Relaxed structures from a DFT study of these cases:
- the reaction Mg(CF3COO)* + Cl* + CF3COOH(g) → Mg(CF3COO)2* + HCl(g) at a top Mg atom (originally bonded to 5 Cl) on MgCl2(10-14)
- the reaction Mg(CF3COO)2* → Mg vacancy + Mg(CF3COO)2(g) at a top Mg atom (originally bonded to 5 Cl) on MgCl2(10-14)
- the reaction Mg* + 2 Cl* → Mg vacancy + MgCl2(g) at a top Mg atom (originally bonded to 5 Cl) on MgCl2(10-14)
- the reaction Mg* + 2 Cl* + 2 CF3COOH(g) → Mg vacancy + Mg(CF3COO)2(g) + 2 HCl(g) at a top Mg atom (originally bonded to 5 Cl) on MgCl2(10-14)
- the etch reaction MgCl2(s) + 2 CF3COOH(g) → Mg(CF3COO)2(g) + 2 HCl(g) of bulk MgCl2 (R-3m)
- a top Mg atom (originally bonded to 5 Cl) carrying 1 CF3COO (the surface has 1 Cl fewer) on MgCl2(10-14)
- a top Mg atom (originally bonded to 5 Cl) carrying 2 CF3COO (the surface has 2 Cl fewer) on MgCl2(10-14)

They can include metastable forms and reference structures, such as a clean host or a free molecule. Learned potentials proposed many of the starting structures, and made any amorphous part.

A slab (4 C, 46 Cl, 6 F, 24 Mg and 4 O atoms), relaxed in r2SCAN+rVV10 with the first 18 atoms held:
84
Lattice="13.0282 0 0 -5.1109 11.9838 0 0 0 27.5" pbc="T T F"
Cl 9.892 1.832 6.002
Cl 6.869 3.83 6.003
Cl 3.846 5.826 6.003
Cl 0.823 7.823 6.002
Cl -2.2 9.82 6
Cl 7.805 11.818 6
Cl 5.068 1.102 6.438
Cl 2.045 3.099 6.439
Cl -0.978 5.096 6.438
Cl 9.027 7.093 6.437
Cl 6.004 9.091 6.437
Cl 2.981 11.088 6.437
Mg 7.574 1.609 6.532
Mg 4.551 3.606 6.533
Mg 1.528 5.603 6.533
Mg -1.496 7.6 6.531
Mg 8.51 9.597 6.531
Mg 5.486 11.595 6.531
Cl 2.533 0.513 8.949
Mg 4.98 0.956 8.911
Mg 1.923 2.924 8.928
Cl 6.457 6.509 8.931
Mg 8.914 6.896 8.925
Cl 3.443 8.529 8.924
Mg 5.901 8.945 8.895
Cl 8.375 9.37 8.947
Cl 0.439 10.515 8.927
Mg 2.888 10.95 8.906
Cl 7.451 1.415 8.96
Cl 4.405 3.396 8.956
Mg -1.119 4.901 8.965
Cl 1.354 5.364 8.966
Cl -1.648 7.35 8.964
Cl 5.353 11.407 8.954
Cl -0.542 2.493 9.062
Cl 9.477 4.468 9.093
Cl 4.942 0.835 11.422
Cl 1.911 2.823 11.44
Cl 3.892 5.998 11.384
Mg 6.369 6.458 11.42
Cl 8.826 6.863 11.433
Cl 0.919 7.952 11.365
Mg 3.379 8.435 11.427
Cl 5.82 8.877 11.375
Cl -2.065 9.919 11.383
Mg 0.378 10.392 11.422
Cl 2.816 10.851 11.417
Cl -5.053 11.91 11.412
Mg 2.502 0.403 11.453
Cl 6.882 4.014 11.505
Mg -0.546 2.381 11.603
Cl -1.186 4.797 11.554
Mg 9.359 4.425 11.689
Cl 9.989 1.991 11.896
O 8.851 4.619 13.699
Mg 3.713 5.85 13.813
Mg 0.781 7.709 13.785
Mg -2.14 9.648 13.807
Mg 7.997 11.547 13.821
Cl 2.512 0.139 13.932
Mg 6.675 4.096 13.939
Cl 6.164 6.506 13.887
Cl 3.221 8.298 13.924
Cl 0.304 10.182 13.927
Cl -0.307 2.025 14.079
Mg 10.307 1.494 14.319
Cl 1.423 5.508 14.329
Cl -1.513 7.404 14.297
Cl 5.73 11.172 14.262
O 7.331 2.343 14.44
Cl 4.395 3.692 14.43
Cl 8.637 9.344 14.41
C 9.385 4.282 14.8
O 10.199 3.389 15.012
C 7.625 1.48 15.298
O 8.746 0.974 15.46
F 5.335 0.911 15.653
F 8.865 6.342 15.924
F 7.443 4.691 16.034
C 8.795 5.03 16.023
C 6.506 1.049 16.276
F 1.683 11.893 16.898
F 6.372 2.017 17.206
F 9.302 4.634 17.17

A slab (4 C, 46 Cl, 6 F, 24 Mg and 4 O atoms), relaxed in r2SCAN+rVV10 with the first 18 atoms held:
84
Lattice="13.0282 0 0 -5.1109 11.9838 0 0 0 27.5" pbc="T T F"
Cl 9.892 1.832 6.002
Cl 6.869 3.83 6.003
Cl 3.846 5.826 6.003
Cl 0.823 7.823 6.002
Cl -2.2 9.82 6
Cl 7.805 11.818 6
Cl 5.068 1.102 6.438
Cl 2.045 3.099 6.439
Cl -0.978 5.096 6.438
Cl 9.027 7.093 6.437
Cl 6.004 9.091 6.437
Cl 2.981 11.088 6.437
Mg 7.574 1.609 6.532
Mg 4.551 3.606 6.533
Mg 1.528 5.603 6.533
Mg -1.496 7.6 6.531
Mg 8.51 9.597 6.531
Mg 5.486 11.595 6.531
Mg 4.946 0.927 8.927
Cl 9.48 4.512 8.931
Mg -1.091 4.899 8.925
Cl 6.466 6.531 8.924
Mg 8.924 6.947 8.895
Cl -1.631 7.373 8.948
Cl 3.462 8.518 8.926
Mg 5.911 8.952 8.905
Cl 0.446 10.499 8.948
Mg 2.892 10.943 8.91
Cl 7.429 1.399 8.955
Mg 1.905 2.904 8.965
Cl 4.378 3.367 8.966
Cl 1.375 5.353 8.964
Cl 8.376 9.41 8.954
Cl 5.363 11.401 8.96
Cl 2.481 0.496 9.063
Cl -0.528 2.471 9.092
Cl 4.935 0.826 11.44
Cl 6.916 4.001 11.384
Mg 9.392 4.461 11.42
Cl -1.179 4.866 11.433
Cl 3.942 5.955 11.366
Mg 6.403 6.437 11.427
Cl 8.843 6.88 11.375
Cl 0.958 7.921 11.383
Mg 3.401 8.394 11.422
Cl 5.839 8.853 11.416
Cl -2.03 9.913 11.411
Cl 2.854 10.821 11.421
Cl 9.904 2.017 11.505
Mg 0.414 10.389 11.452
Mg 2.477 0.385 11.603
Cl 1.837 2.8 11.553
Mg -0.646 2.428 11.686
Cl 7.902 11.979 11.899
O 11.875 2.623 13.697
Mg 6.737 3.854 13.815
Mg 3.804 5.712 13.785
Mg 0.882 7.651 13.807
Mg -2.009 9.551 13.82
Mg 9.703 2.1 13.941
Cl 9.188 4.511 13.887
Cl 6.244 6.301 13.925
Cl 3.327 8.184 13.926
Cl 0.424 10.126 13.931
Cl 2.719 0.03 14.08
Cl 4.446 3.51 14.327
Cl 1.51 5.407 14.298
Cl 8.751 9.179 14.261
Mg -4.806 11.487 14.323
O 10.357 0.346 14.44
Cl 7.422 1.699 14.439
Cl -1.369 7.348 14.41
C -0.615 2.292 14.797
O 0.202 1.402 15.009
C 5.541 11.468 15.3
O 6.664 10.969 15.468
F 3.25 10.898 15.65
F -1.141 4.353 15.917
F 10.473 2.695 16.033
C -1.205 3.041 16.019
C 4.42 11.031 16.274
F 4.707 9.887 16.888
F 9.398 0.009 17.211
F -0.694 2.65 17.167

A slab (4 C, 46 Cl, 6 F, 24 Mg and 4 O atoms), relaxed in r2SCAN+rVV10 with the first 18 atoms held:
84
Lattice="13.0282 0 0 -5.1109 11.9838 0 0 0 27.5" pbc="T T F"
Cl 9.892 1.832 6.002
Cl 6.869 3.83 6.003
Cl 3.846 5.826 6.003
Cl 0.823 7.823 6.002
Cl -2.2 9.82 6
Cl 7.805 11.818 6
Cl 5.068 1.102 6.438
Cl 2.045 3.099 6.439
Cl -0.978 5.096 6.438
Cl 9.027 7.093 6.437
Cl 6.004 9.091 6.437
Cl 2.981 11.088 6.437
Mg 7.574 1.609 6.532
Mg 4.551 3.606 6.533
Mg 1.528 5.603 6.533
Mg -1.496 7.6 6.531
Mg 8.51 9.597 6.531
Mg 5.486 11.595 6.531
Cl 2.533 0.513 8.948
Mg 4.98 0.957 8.91
Mg 1.923 2.924 8.927
Cl 6.457 6.508 8.931
Mg 8.913 6.896 8.925
Cl 3.443 8.527 8.923
Mg 5.901 8.944 8.895
Cl 8.374 9.37 8.947
Cl 0.439 10.515 8.925
Mg 2.889 10.949 8.905
Cl 7.451 1.415 8.961
Cl 4.405 3.396 8.955
Mg -1.119 4.901 8.965
Cl 1.354 5.364 8.966
Cl -1.648 7.349 8.963
Cl 5.353 11.407 8.954
Cl -0.542 2.493 9.063
Cl 9.476 4.467 9.093
Cl 4.942 0.835 11.42
Cl 1.912 2.824 11.44
Cl 3.893 5.998 11.387
Mg 6.37 6.458 11.421
Cl 8.826 6.863 11.432
Cl 0.92 7.951 11.366
Mg 3.379 8.434 11.427
Cl 5.82 8.877 11.375
Cl -2.065 9.919 11.382
Mg 0.377 10.39 11.418
Cl 2.816 10.85 11.415
Cl -5.054 11.911 11.411
Mg 2.501 0.403 11.451
Cl 6.88 4.014 11.51
Mg -0.547 2.382 11.603
Cl -1.187 4.797 11.553
Mg 9.358 4.424 11.687
Cl 9.988 1.991 11.898
O 8.854 4.619 13.698
Mg 3.714 5.854 13.818
Mg 0.782 7.713 13.788
Mg -2.139 9.651 13.807
Mg 7.997 11.549 13.821
Cl 2.512 0.142 13.93
Mg 6.68 4.103 13.947
Cl 6.168 6.512 13.888
Cl 3.223 8.301 13.925
Cl 0.304 10.185 13.924
Cl -0.308 2.028 14.079
Mg 10.307 1.495 14.321
Cl 1.423 5.511 14.331
Cl -1.511 7.407 14.299
Cl 5.731 11.173 14.263
O 7.331 2.349 14.445
Cl 8.639 9.346 14.411
Cl 4.4 3.704 14.452
C 9.39 4.287 14.799
O 10.201 3.392 15.013
C 7.624 1.48 15.296
O 8.744 0.973 15.458
F 5.332 0.908 15.649
F 8.87 6.353 15.912
F 7.453 4.698 16.037
C 8.805 5.042 16.02
C 6.503 1.042 16.272
F 1.679 11.88 16.885
F 6.371 2.002 17.209
F 9.317 4.655 17.168

A molecule (4 C, 6 F, 1 Mg and 4 O atoms), relaxed in r2SCAN+rVV10:
15
pbc="F F F"
Mg 0.01 -0.008 0.004
O 1.22 1.582 0.266
C 1.453 1.479 -0.968
C 2.388 2.496 -1.651
F 1.646 3.358 -2.363
F 3.099 3.185 -0.764
F 3.227 1.877 -2.484
O 0.924 0.587 -1.685
O -1.9 -0.406 0.508
C -1.441 -1.476 0.989
C -2.396 -2.489 1.651
F -1.986 -2.754 2.896
F -3.643 -2.033 1.702
F -2.387 -3.631 0.952
O -0.215 -1.767 0.947
